Relaxed structures from a DFT study of Zn on Hf's site in HfZrO4 (P21)

They can include metastable forms and reference structures, such as a clean host or a free molecule. Learned potentials proposed many of the starting structures, and made any amorphous part.

A periodic cell (Hf15O64ZnZr16, charge +2), relaxed in HSE06:
96
Lattice="-0.0046 0 10.5321 10.0993 0 5.2652 -0.0023 10.1551 5.266" pbc="T T T"
Zr 1.042 2.712 2.527
O 2.83 3.278 3.352
O 0.198 1.3 3.836
O 5.305 1.268 3.906
O 0.19 6.361 3.872
O 0.155 3.851 4.068
O 2.82 0.777 4.383
O 7.961 0.716 4.601
O 2.851 5.87 4.553
Hf 3.862 2.54 5.095
Hf 1.19 0.021 5.435
Hf 6.279 0.015 5.468
Hf 1.18 5.109 5.454
O 7.219 3.232 5.995
O 2.212 3.326 6.001
O 2.349 8.566 6.007
O 4.899 6.298 6.435
O 4.841 1.243 6.465
O 9.977 1.359 6.563
O 4.868 3.777 6.709
O 7.205 0.722 7.227
O 7.238 5.8 7.16
O 2.213 5.921 7.153
O 2.2 0.737 7.253
Zr 1.151 2.572 7.734
Zr 6.276 7.566 7.723
Zr 6.207 2.522 7.766
Zr 1.12 7.642 7.79
Zr 3.852 5.059 8.046
Zr 8.941 0.023 8.058
Zr 8.896 5.141 8.089
Zr 4.066 10.075 8.16
O 7.899 3.297 8.619
O 2.856 8.399 8.602
O 7.899 8.353 8.604
O 2.839 3.222 8.693
O 0.053 1.365 8.995
O 5.196 6.341 9.08
O 0.185 6.38 9.13
O 5.034 1.254 9.163
O 0.172 3.85 9.339
O 5.222 3.813 9.347
O 0.196 8.928 9.335
O 5.245 8.883 9.343
O 7.865 0.783 9.809
O 2.841 5.81 9.815
O 7.884 5.866 9.813
O 2.649 0.515 10.332
Hf 8.885 2.552 10.37
Hf 3.851 7.58 10.361
Hf 8.941 7.648 10.355
Zn 0.621 0.088 10.511
Hf 3.883 2.622 10.452
Hf 6.222 0.011 10.718
Hf 1.157 5.103 10.714
Hf 6.227 5.095 10.691
O 7.251 8.359 11.242
O 2.156 3.251 11.315
O 7.216 3.289 11.258
O 2.233 8.407 11.262
O 9.935 1.292 11.685
O 4.864 6.35 11.72
O 9.933 6.378 11.749
O 4.784 1.268 11.814
O 4.844 3.821 11.945
O 9.906 3.84 11.947
O 4.899 8.874 11.946
O 9.919 8.884 11.963
O 7.231 5.799 12.441
O 7.194 0.769 12.455
O 2.16 5.809 12.453
Zr 6.229 2.576 13.02
Zr 6.292 7.608 12.984
Zr 1.172 7.66 13.022
Zr 8.896 0.002 13.278
Zr 3.829 5.09 13.329
Zr 8.912 5.099 13.345
Zr 3.895 10.061 13.253
O 7.882 3.315 13.918
O 2.913 8.318 13.889
O 7.954 8.347 13.872
O 5.249 6.332 14.355
O 0.138 8.871 14.507
O 5.187 3.806 14.595
O 5.286 8.884 14.577
O 7.906 5.84 15.093
Hf 8.922 2.548 15.632
Hf 4.016 7.554 15.569
Hf 8.923 7.644 15.639
Hf 6.256 5.019 15.957
O 7.276 8.41 16.511
O 2.624 9.919 16.826
O 9.919 6.401 17.02
O 9.866 3.893 17.215
O 4.943 8.837 17.221
O 9.938 8.924 17.182

A periodic cell (Hf15O64ZnZr16, charge +1, net moment 1 μB), relaxed in DD-RSH-CAM:
96
Lattice="-0.0046 0 10.5321 10.0993 0 5.2652 -0.0023 10.1551 5.266" pbc="T T T"
Zr 1.035 2.709 2.527
O 2.812 3.299 3.352
O 0.171 1.302 3.802
O 5.234 1.253 3.844
O 0.18 6.381 3.874
O 0.149 3.856 4.079
O 2.776 0.772 4.347
O 7.911 0.754 4.559
O 2.846 5.88 4.553
Hf 3.848 2.517 5.067
Hf 1.183 0.008 5.434
Hf 6.258 0.002 5.44
Hf 1.196 5.104 5.47
O 2.208 3.311 5.976
O 7.251 3.267 5.993
O 2.341 8.274 6.164
O 4.863 1.249 6.433
O 4.905 6.303 6.441
O 10.029 1.349 6.512
O 2.402 9.642 6.541
O 4.883 3.782 6.721
O 2.226 0.785 7.169
O 7.249 0.755 7.177
O 2.18 5.818 7.207
O 7.249 5.826 7.163
Zr 6.24 2.533 7.748
Zr 1.156 2.571 7.716
Zr 6.277 7.576 7.741
Zr 1.12 7.635 7.803
Zr 8.948 0.007 8.022
Zr 3.86 5.075 8.053
Zr 8.894 5.157 8.104
Zr 3.959 10.002 8.108
O 7.895 3.324 8.627
O 7.897 8.374 8.631
O 2.837 3.262 8.657
O 2.863 8.302 8.692
O 0.051 1.364 8.975
O 5.153 1.274 9.111
O 0.164 6.365 9.14
O 5.206 6.351 9.094
O 5.221 3.831 9.349
O 5.215 8.884 9.335
O 0.157 3.842 9.367
O 0.18 8.917 9.352
O 7.872 0.786 9.794
O 2.703 0.869 9.789
O 2.852 5.791 9.848
O 7.886 5.874 9.819
Hf 8.883 2.539 10.365
Hf 3.88 2.627 10.4
Hf 3.853 7.569 10.394
Hf 8.967 7.67 10.392
Zn 0.925 0.125 10.501
Hf 6.23 0.014 10.702
Hf 1.162 5.102 10.725
Hf 6.243 5.085 10.701
O 7.247 8.376 11.249
O 2.174 3.281 11.327
O 7.229 3.29 11.262
O 2.238 8.424 11.308
O 4.736 1.227 11.736
O 9.94 1.284 11.667
O 4.888 6.333 11.734
O 9.939 6.357 11.751
O 4.867 3.803 11.972
O 9.911 3.827 11.966
O 9.874 8.839 11.996
O 4.897 8.874 11.965
O 7.196 0.78 12.437
O 7.253 5.824 12.443
O 2.184 5.852 12.464
Zr 6.22 2.548 13.025
Zr 6.286 7.614 12.99
Zr 1.178 7.673 13.053
Zr 3.834 5.077 13.328
Zr 3.892 10.12 13.267
Zr 8.909 5.083 13.352
O 7.857 3.326 13.915
O 7.92 8.372 13.899
O 2.879 8.399 13.952
O 5.229 6.339 14.352
O 5.174 3.803 14.617
O 0.151 8.918 14.569
O 5.267 8.896 14.588
O 7.886 5.858 15.088
Hf 8.93 2.519 15.63
Hf 3.997 7.57 15.581
Hf 8.91 7.635 15.649
Hf 6.25 5.021 15.963
O 7.286 8.422 16.538
O 9.929 6.405 17.026
O 9.883 3.9 17.245
O 4.943 8.824 17.218
O 9.95 8.923 17.222
Zr 8.892 10.153 18.568

A periodic cell (Hf15O64ZnZr16), relaxed in DD-RSH-CAM:
96
Lattice="-0.0046 0 10.5321 10.0993 0 5.2652 -0.0023 10.1551 5.266" pbc="T T T"
Zr 1.115 2.606 2.442
O 2.821 3.312 3.372
O 5.256 1.244 3.815
O 0.186 1.274 3.804
O 0.17 6.34 3.826
O 0.158 3.812 4.056
O 2.827 0.773 4.445
O 7.91 0.742 4.545
O 2.839 5.822 4.527
Hf 3.857 2.527 5.066
Hf 1.191 0.001 5.408
Hf 1.187 5.064 5.435
O 7.245 3.25 5.994
O 2.218 3.279 5.99
O 2.208 8.194 6.027
O 4.876 1.223 6.39
O 4.874 6.307 6.427
O 9.901 1.303 6.521
O 4.879 3.76 6.716
O 7.19 0.702 7.195
O 2.167 5.727 7.208
O 7.238 5.808 7.152
O 2.216 0.753 7.256
Zr 6.224 2.495 7.736
Zr 1.172 2.552 7.744
Zr 1.204 7.61 7.689
Zr 6.252 7.574 7.714
Zr 8.944 0.01 8.019
Zr 3.854 5.026 8.056
Zr 8.9 5.095 8.06
Zr 3.978 10.102 8.08
O 7.887 3.292 8.605
O 2.855 8.399 8.629
O 7.88 8.353 8.607
O 2.842 3.224 8.71
O 0.07 1.346 8.99
O 4.944 1.241 9.089
O 5.201 6.325 9.065
O 0.152 6.367 9.102
O 0.177 8.917 9.329
O 5.231 8.868 9.323
O 0.179 3.841 9.353
O 5.234 3.792 9.357
O 7.837 0.804 9.76
O 7.886 5.84 9.785
O 2.831 5.853 9.79
Hf 8.913 2.53 10.349
Hf 3.862 7.58 10.341
Hf 8.936 7.611 10.352
Hf 3.883 2.617 10.482
Hf 1.163 5.127 10.702
Hf 6.249 5.072 10.685
Hf 6.279 10.124 10.676
O 2.559 0.874 10.837
O 7.259 8.344 11.238
O 7.27 3.306 11.253
O 2.239 3.466 11.339
O 2.266 8.444 11.284
O 4.965 1.277 11.711
O 9.961 1.27 11.658
O 4.889 6.324 11.687
O 9.927 6.322 11.712
O 4.92 8.831 11.922
O 4.893 3.796 11.97
O 9.924 3.8 11.955
O 9.874 8.832 11.974
O 2.421 0.944 12.268
O 7.278 0.756 12.418
O 7.256 5.809 12.43
O 2.205 5.926 12.435
Zr 6.279 2.53 12.998
Zr 6.274 7.57 13.007
Zr 1.164 7.661 13.023
Zr 3.919 10.042 13.161
Zr 3.82 5.069 13.311
Zr 8.931 5.073 13.33
O 7.9 3.312 13.904
O 2.837 8.444 13.931
O 7.907 8.367 13.885
O 5.195 6.321 14.325
O 0.12 8.866 14.534
O 5.204 3.788 14.602
O 5.237 8.876 14.569
O 7.869 5.852 15.062
Hf 8.95 2.498 15.622
Hf 3.848 7.588 15.62
Hf 8.921 7.624 15.604
Hf 6.232 5.029 15.947
Zn 0.925 9.949 15.937
Hf 6.236 10.125 15.942
O 7.263 8.383 16.511
O 9.913 6.385 16.997
O 9.921 3.854 17.216
O 4.894 8.865 17.21
O 9.947 8.903 17.192
Zr 8.931 10.152 18.567

A periodic cell (Hf15O64ZnZr16, charge -1, net moment 1 μB), relaxed in DD-RSH-CAM:
96
Lattice="-0.0046 0 10.5321 10.0993 0 5.2652 -0.0023 10.1551 5.266" pbc="T T T"
O 2.237 0.743 1.913
Zr 1.099 2.62 2.446
O 2.835 3.274 3.344
O 0.215 1.274 3.806
O 0.173 6.362 3.849
O 5.254 1.267 3.854
O 0.16 3.823 4.061
O 2.853 0.741 4.487
O 2.86 5.785 4.548
O 7.878 0.738 4.552
Hf 3.852 2.527 5.088
Hf 1.186 5.073 5.447
O 2.193 3.277 5.965
O 7.25 3.272 5.979
O 2.232 8.189 6.013
O 4.888 6.32 6.444
O 4.857 1.271 6.459
O 9.868 1.349 6.535
O 4.884 3.8 6.705
O 2.189 0.739 7.17
O 7.218 0.734 7.194
O 2.167 5.752 7.207
O 7.238 5.811 7.168
Zr 1.162 2.535 7.733
Zr 6.233 2.532 7.732
Zr 1.195 7.621 7.703
Zr 6.264 7.582 7.732
Zr 8.965 0.018 7.997
Zr 3.863 5.057 8.066
Zr 8.903 5.116 8.082
Zr 4.001 10.105 8.113
O 2.849 3.273 8.618
O 7.9 3.303 8.612
O 7.902 8.348 8.621
O 2.866 8.379 8.63
O 0.012 1.379 8.952
O 5.213 1.263 9.108
O 5.21 6.346 9.09
O 0.161 6.365 9.107
O 5.21 3.807 9.343
O 0.18 8.911 9.311
O 0.167 3.839 9.355
O 5.23 8.884 9.359
O 7.905 0.766 9.791
O 2.84 5.841 9.816
O 7.885 5.852 9.808
O 2.842 0.76 9.854
Hf 3.824 2.499 10.354
Hf 8.911 2.529 10.352
Hf 3.855 7.601 10.378
Hf 8.96 7.663 10.37
Hf 1.159 5.109 10.7
Hf 6.228 5.068 10.696
Hf 1.182 10.153 10.68
Hf 6.238 10.151 10.74
O 7.256 3.292 11.245
O 2.191 3.309 11.271
O 2.2 8.376 11.254
O 7.255 8.373 11.257
O 4.851 1.247 11.748
O 9.942 1.275 11.652
O 4.874 6.339 11.707
O 9.92 6.339 11.723
O 4.888 3.799 11.974
O 9.918 3.808 11.962
O 4.877 8.88 11.986
O 9.919 8.86 11.959
O 7.236 0.766 12.428
O 7.237 5.817 12.439
O 2.176 5.835 12.45
Zr 6.242 2.55 13.002
Zr 6.239 7.611 13.006
Zr 1.157 7.656 13.014
Zr 8.921 0 13.316
Zr 3.837 5.058 13.315
Zr 8.911 5.083 13.336
Zr 3.83 10.145 13.375
O 7.864 3.334 13.895
O 2.866 8.338 13.887
O 7.899 8.369 13.881
O 5.211 6.324 14.34
O 0.166 8.91 14.545
O 5.191 3.797 14.613
O 5.224 8.88 14.624
O 7.883 5.859 15.076
Hf 8.941 2.482 15.623
Hf 3.871 7.57 15.624
Hf 8.922 7.639 15.603
Hf 6.239 5.04 15.948
Zn 1.284 9.929 15.899
Hf 6.243 10.149 15.955
O 7.27 8.387 16.521
O 9.915 6.394 16.998
O 9.918 3.887 17.227
O 4.917 8.861 17.247
O 9.927 8.912 17.192

A periodic cell (Hf15O64ZnZr16, charge -2), relaxed in DD-RSH-CAM:
96
Lattice="-0.0046 0 10.5321 10.0993 0 5.2652 -0.0023 10.1551 5.266" pbc="T T T"
O 2.235 0.78 1.912
Zr 1.179 2.49 2.413
Zr 3.842 0.002 2.774
O 2.849 3.275 3.349
O 0.185 1.272 3.834
O 5.198 1.27 3.813
O 0.175 6.363 3.845
O 0.153 3.82 4.083
O 7.849 0.761 4.542
O 2.851 0.747 4.553
O 2.86 5.789 4.557
Hf 3.853 2.526 5.087
Hf 1.175 0 5.416
Hf 1.183 5.061 5.443
O 2.196 3.28 5.972
O 7.257 3.284 5.989
O 2.23 8.203 6.019
O 4.862 1.272 6.45
O 9.832 1.317 6.534
O 4.886 6.334 6.454
O 4.887 3.803 6.715
O 2.17 0.738 7.168
O 7.204 0.719 7.184
O 2.167 5.753 7.21
O 7.243 5.819 7.183
Zr 1.165 2.529 7.742
Zr 6.238 2.521 7.733
Zr 1.181 7.619 7.708
Zr 6.237 7.614 7.744
Zr 8.95 0.012 8.004
Zr 3.828 0 8.095
Zr 3.857 5.058 8.076
Zr 8.919 5.088 8.078
O 2.849 3.28 8.613
O 7.896 3.296 8.616
O 2.845 8.376 8.637
O 7.9 8.357 8.631
O 0.011 1.387 8.974
O 5.228 1.263 9.089
O 5.209 6.343 9.092
O 0.151 6.365 9.107
O 0.162 8.903 9.329
O 5.22 8.876 9.345
O 0.168 3.842 9.36
O 5.201 3.8 9.362
O 2.854 0.768 9.764
O 7.895 0.766 9.789
O 2.836 5.847 9.817
O 7.894 5.84 9.815
Hf 3.823 2.482 10.354
Hf 8.921 2.528 10.353
Hf 3.859 7.615 10.369
Hf 8.964 7.661 10.373
Hf 1.166 5.099 10.717
Hf 6.236 5.064 10.701
Hf 6.211 10.14 10.706
O 7.264 3.297 11.249
O 7.25 8.372 11.25
O 2.219 3.341 11.253
O 2.194 8.376 11.259
O 4.897 1.268 11.7
O 9.934 1.271 11.671
O 4.876 6.341 11.707
O 9.922 6.326 11.718
O 4.905 3.807 11.996
O 9.924 3.8 11.977
O 9.889 8.827 11.987
O 4.87 8.876 11.966
O 7.248 0.757 12.428
O 7.239 5.825 12.445
O 2.185 5.846 12.458
Zr 6.24 2.532 13.007
Zr 6.232 7.617 12.997
Zr 1.161 7.659 13.023
Zr 8.924 0.004 13.335
Zr 3.843 5.057 13.322
Zr 8.909 5.077 13.338
O 7.868 3.332 13.897
O 2.869 8.336 13.886
O 7.885 8.36 13.893
O 5.211 6.333 14.347
O 5.204 3.803 14.628
O 0.172 8.919 14.574
O 5.221 8.885 14.611
O 7.884 5.849 15.087
Hf 8.944 2.494 15.637
Hf 3.871 7.584 15.627
Hf 8.912 7.631 15.614
Hf 6.237 5.05 15.967
Zn 1.347 9.982 15.962
Hf 6.24 10.151 15.953
O 7.253 8.376 16.528
O 9.914 6.38 17.002
O 9.946 3.848 17.232
O 4.884 8.883 17.234
O 9.919 8.905 17.21

A periodic cell (Hf15O64ZnZr16, charge -1, net moment 1 μB), relaxed in DD-RSH-CAM:
96
Lattice="-0.0046 0 10.5321 10.0993 0 5.2652 -0.0023 10.1551 5.266" pbc="T T T"
O 2.229 0.764 1.907
Zr 1.182 2.486 2.414
O 2.851 3.275 3.347
O 0.174 1.274 3.834
O 5.194 1.267 3.788
O 0.18 6.362 3.842
O 0.156 3.82 4.075
O 7.859 0.772 4.534
O 2.844 0.749 4.569
O 2.861 5.792 4.55
Hf 3.856 2.528 5.078
Hf 1.179 5.064 5.433
O 2.199 3.28 5.978
O 7.26 3.277 5.985
O 2.227 8.206 6.021
O 4.875 1.247 6.417
O 4.882 6.324 6.449
O 9.834 1.304 6.527
O 4.888 3.785 6.711
O 7.196 0.709 7.185
O 2.166 5.741 7.21
O 7.249 5.823 7.172
O 2.193 0.741 7.268
Zr 6.245 2.508 7.722
Zr 1.159 2.558 7.737
Zr 1.184 7.608 7.715
Zr 6.24 7.611 7.74
Zr 8.94 0.014 8.021
Zr 3.834 10.144 8.042
Zr 3.863 5.057 8.054
Zr 8.925 5.086 8.066
O 2.865 3.239 8.645
O 7.896 3.295 8.609
O 2.841 8.365 8.643
O 7.891 8.372 8.632
O 0.035 1.388 8.982
O 5.139 1.275 9.073
O 5.208 6.344 9.081
O 0.158 6.369 9.116
O 0.179 3.848 9.346
O 0.164 8.91 9.347
O 5.212 8.872 9.347
O 5.229 3.826 9.353
O 2.731 0.762 9.833
O 7.869 0.784 9.781
O 2.848 5.827 9.812
O 7.903 5.849 9.802
Hf 8.919 2.535 10.347
Hf 3.9 2.612 10.391
Hf 3.859 7.596 10.358
Hf 8.959 7.651 10.367
Hf 1.169 5.1 10.719
Hf 6.262 5.089 10.695
Hf 6.235 10.13 10.675
Hf 1.172 10.151 10.692
O 7.256 3.303 11.243
O 7.255 8.364 11.248
O 2.234 3.351 11.261
O 2.22 8.397 11.274
O 4.857 1.258 11.659
O 9.951 1.279 11.675
O 4.887 6.339 11.705
O 9.925 6.327 11.721
O 4.896 3.804 11.969
O 9.915 3.809 11.962
O 9.88 8.821 12.004
O 4.892 8.864 11.959
O 7.243 0.764 12.423
O 7.25 5.824 12.441
O 2.194 5.861 12.45
Zr 6.256 2.533 13.005
Zr 6.258 7.598 13.001
Zr 1.171 7.665 13.034
Zr 8.933 0.009 13.337
Zr 3.84 5.065 13.326
Zr 8.921 5.084 13.341
Zr 3.895 10.105 13.261
O 7.874 3.332 13.893
O 2.88 8.349 13.887
O 7.891 8.361 13.901
O 5.213 6.337 14.346
O 5.21 3.804 14.613
O 0.158 8.917 14.582
O 5.215 8.898 14.605
O 7.886 5.851 15.08
Hf 8.956 2.5 15.634
Hf 3.866 7.583 15.627
Hf 8.915 7.628 15.627
Hf 6.242 5.045 15.964
Hf 6.235 10.147 15.954
Zn 1.178 9.942 16.071
O 7.254 8.387 16.525
O 9.921 6.379 17.006
O 9.952 3.84 17.222
O 4.884 8.88 17.236
O 9.929 8.907 17.218

A periodic cell (Hf15O64ZnZr16, charge +2), relaxed in DD-RSH-CAM:
96
Lattice="-0.0046 0 10.5321 10.0993 0 5.2652 -0.0023 10.1551 5.266" pbc="T T T"
Zr 1.037 2.707 2.534
O 2.812 3.3 3.367
O 0.178 1.295 3.827
O 5.296 1.261 3.892
O 0.176 6.352 3.851
O 0.145 3.841 4.078
O 2.809 0.792 4.374
O 2.835 5.882 4.533
O 7.953 0.728 4.589
Hf 3.859 2.533 5.094
Hf 1.192 0.011 5.432
Hf 6.283 0.006 5.463
Hf 1.187 5.101 5.452
O 7.234 3.25 6.009
O 2.23 3.342 6.018
O 2.368 8.58 6.016
O 4.858 1.24 6.449
O 4.914 6.293 6.414
O 9.978 1.36 6.557
O 4.881 3.773 6.723
O 7.258 5.818 7.143
O 2.227 5.932 7.141
O 7.217 0.737 7.212
O 2.216 0.758 7.24
Zr 1.156 2.561 7.739
Zr 6.28 7.554 7.725
Zr 6.21 2.514 7.766
Zr 1.124 7.634 7.789
Zr 3.842 5.05 8.04
Zr 8.937 0.015 8.051
Zr 8.888 5.13 8.084
Zr 4.061 10.061 8.163
O 7.884 3.313 8.632
O 2.843 8.407 8.613
O 7.872 8.376 8.617
O 2.823 3.248 8.707
O 0.048 1.357 8.992
O 5.01 1.255 9.145
O 5.179 6.335 9.058
O 0.17 6.373 9.106
O 0.185 8.921 9.342
O 0.158 3.844 9.357
O 5.211 3.807 9.359
O 5.223 8.879 9.358
O 7.847 0.797 9.796
O 2.823 5.826 9.799
O 7.867 5.88 9.794
O 2.635 0.52 10.39
Hf 8.881 2.539 10.373
Hf 3.848 7.566 10.362
Hf 8.934 7.637 10.353
Zn 0.631 0.069 10.522
Hf 3.881 2.611 10.457
Hf 1.161 5.093 10.715
Hf 6.233 5.083 10.689
O 2.17 3.269 11.335
O 7.233 3.304 11.276
O 2.25 8.425 11.271
O 7.264 8.37 11.255
O 9.947 1.288 11.677
O 4.881 6.341 11.701
O 9.948 6.373 11.73
O 4.806 1.262 11.805
O 4.853 3.81 11.955
O 9.924 3.833 11.964
O 4.919 8.868 11.96
O 9.928 8.882 11.968
O 7.216 0.785 12.442
O 2.182 5.834 12.437
O 7.252 5.817 12.425
Zr 6.233 2.562 13.023
Zr 6.3 7.599 12.985
Zr 1.174 7.653 13.024
Zr 3.898 10.049 13.238
Zr 3.823 5.078 13.323
Zr 8.908 5.083 13.342
O 7.867 3.328 13.928
O 2.896 8.341 13.89
O 7.939 8.367 13.881
O 5.225 6.335 14.333
O 0.121 8.864 14.516
O 5.178 3.802 14.605
O 5.273 8.881 14.588
O 7.889 5.856 15.073
Hf 8.92 2.537 15.635
Hf 4.005 7.547 15.563
Hf 8.921 7.634 15.638
Hf 6.26 5.013 15.954
Hf 6.225 10.152 15.987
O 7.29 8.42 16.521
O 2.627 9.919 16.856
O 9.935 6.397 16.998
O 9.883 3.893 17.236
O 4.959 8.835 17.238
O 9.953 8.92 17.194
Zr 8.896 10.147 18.543
